Relaxed point defects in Th3Pt5 (P-62m)

Each is one defect in a periodic cell, named by the atoms that it adds and removes. Nearby atoms may have rearranged, and its site needn't be the most stable one. Unless it was free, the lattice is the bulk crystal's, which may come from another functional.

One interstitial B atom (BPt10Th6), relaxed in r2SCAN with the lattice free:
17
Lattice="3.6965 6.4026 -0.0001 3.6965 -6.4026 0.0001 0.0001 -0.0001 -7.5185" pbc="T T T"
Pt 0.837 -1.446 -7.186
Pt 5.726 -0.001 -7.186
Pt 0.837 1.445 -7.186
Th 2.161 -3.74 -5.636
B 0.002 -0.001 -5.636
Th 3.077 -0.001 -5.636
Th 2.161 3.738 -5.636
Pt 0.837 -1.446 -4.087
Pt 5.726 -0.001 -4.087
Pt 0.837 1.445 -4.087
Pt 3.699 -2.135 -3.57
Pt 3.699 2.133 -3.57
Th 2.481 -4.295 -1.877
Th 2.436 -0.001 -1.877
Th 2.482 4.294 -1.877
Pt 3.698 -2.135 -0.184
Pt 3.698 2.134 -0.184
